Relaxed structures: LaMn2BSi2

One point defect at a time was put into LaMn2BSi2: Si-on-B antisite; Si-on-Mn antisite; La vacancy. The perfect cell has 24 atoms. Its lattice was held, and the atoms relaxed.

LaMn2BSi2 (P4/mmm), spin-polarized, relaxed in PBEsol:
{"group": "P4/mmm", "cell": {"a": 3.965, "c": 5.39}, "sites": [["B", "1b", 0, 0, 0.5], ["La", "1a", 0, 0, 0], ["Mn", "2e", 0, 0.5, 0.5], ["Si", "2h", 0.5, 0.5, 0.2516]]}

LaMn2BSi2 (P4/mmm), spin-polarized, relaxed in r2SCAN+rVV10:
{"group": "P4/mmm", "cell": {"a": 4.114, "c": 5.51}, "sites": [["B", "1b", 0, 0, 0.5], ["La", "1a", 0, 0, 0], ["Mn", "2e", 0, 0.5, 0.5], ["Si", "2h", 0.5, 0.5, 0.2291]]}

A neutral Si-on-B antisite in LaMn2BSi2 (P4/mmm), 24-atom cell, spin-polarized, relaxed in PBEsol:
{"group": "I4/mmm", "cell": {"a": 7.93, "c": 10.781}, "sites": [["B", "2b", 0, 0, 0.5], ["B", "4c", 0, 0.5, 0], ["La", "4d", 0, 0.5, 0.25], ["La", "4e", 0, 0, 0.2588], ["Mn", "8i", 0, 0.2646, 0], ["Mn", "8j", 0, 0.2484, 0.5], ["Si", "2a", 0, 0, 0], ["Si", "16m", 0.2493, 0.2493, 0.1246]]}

A neutral Si-on-B antisite in LaMn2BSi2 (P4/mmm), 24-atom cell, spin-polarized, relaxed in r2SCAN+rVV10 (doubtful):
{"group": "I4/mmm", "cell": {"a": 8.228, "c": 11.02}, "sites": [["B", "2b", 0, 0, 0.5], ["B", "4c", 0, 0.5, 0], ["La", "4d", 0, 0.5, 0.25], ["La", "4e", 0, 0, 0.2571], ["Mn", "8i", 0, 0.2681, 0], ["Mn", "8j", 0, 0.2483, 0.5], ["Si", "2a", 0, 0, 0], ["Si", "16m", 0.2483, 0.2483, 0.1344]]}

A neutral Si-on-Mn antisite in LaMn2BSi2 (P4/mmm), 24-atom cell, spin-polarized, relaxed in PBEsol:
{"group": "Immm", "cell": {"a": 7.93, "b": 7.93, "c": 10.781}, "sites": [["B", "4e", 0.244, 0.5, 0.5], ["B", "4f", 0.2498, 0.5, 0], ["La", "8m", 0.2461, 0, 0.2479], ["Mn", "2b", 0, 0.5, 0.5], ["Mn", "2c", 0, 0, 0.5], ["Mn", "2d", 0, 0.5, 0], ["Mn", "8n", 0.2488, 0.2547, 0.5], ["Si", "2a", 0, 0, 0], ["Si", "8l", 0, 0.25, 0.3749], ["Si", "8l", 0, 0.2618, 0.1307]]}

A neutral Si-on-Mn antisite in LaMn2BSi2 (P4/mmm), 24-atom cell, spin-polarized, relaxed in r2SCAN+rVV10:
{"group": "Immm", "cell": {"a": 8.228, "b": 8.228, "c": 11.02}, "sites": [["B", "4e", 0.2483, 0, 0], ["B", "4f", 0.2488, 0.5, 0], ["La", "8m", 0.2439, 0, 0.2466], ["Mn", "2b", 0, 0.5, 0.5], ["Mn", "2c", 0, 0, 0.5], ["Mn", "2d", 0, 0.5, 0], ["Mn", "8n", 0.2451, 0.2515, 0], ["Si", "2a", 0, 0, 0], ["Si", "8l", 0, 0.2505, 0.3673], ["Si", "8l", 0, 0.2607, 0.1413]]}

A neutral La vacancy in LaMn2BSi2 (P4/mmm), 24-atom cell, spin-polarized, relaxed in PBEsol:
{"group": "I4/mmm", "cell": {"a": 7.93, "c": 10.781}, "sites": [["B", "4d", 0, 0.5, 0.25], ["B", "4e", 0, 0, 0.224], ["La", "2b", 0, 0, 0.5], ["La", "4c", 0, 0.5, 0], ["Mn", "16n", 0, 0.2494, 0.2535], ["Si", "16m", 0.2433, 0.2433, 0.1239]]}

A neutral La vacancy in LaMn2BSi2 (P4/mmm), 24-atom cell, spin-polarized, relaxed in r2SCAN+rVV10:
{"group": "I4/mmm", "cell": {"a": 8.228, "c": 11.02}, "sites": [["B", "4d", 0, 0.5, 0.25], ["B", "4e", 0, 0, 0.2371], ["La", "2b", 0, 0, 0.5], ["La", "4c", 0, 0.5, 0], ["Mn", "16n", 0, 0.2496, 0.249], ["Si", "16m", 0.2466, 0.2466, 0.1159]]}
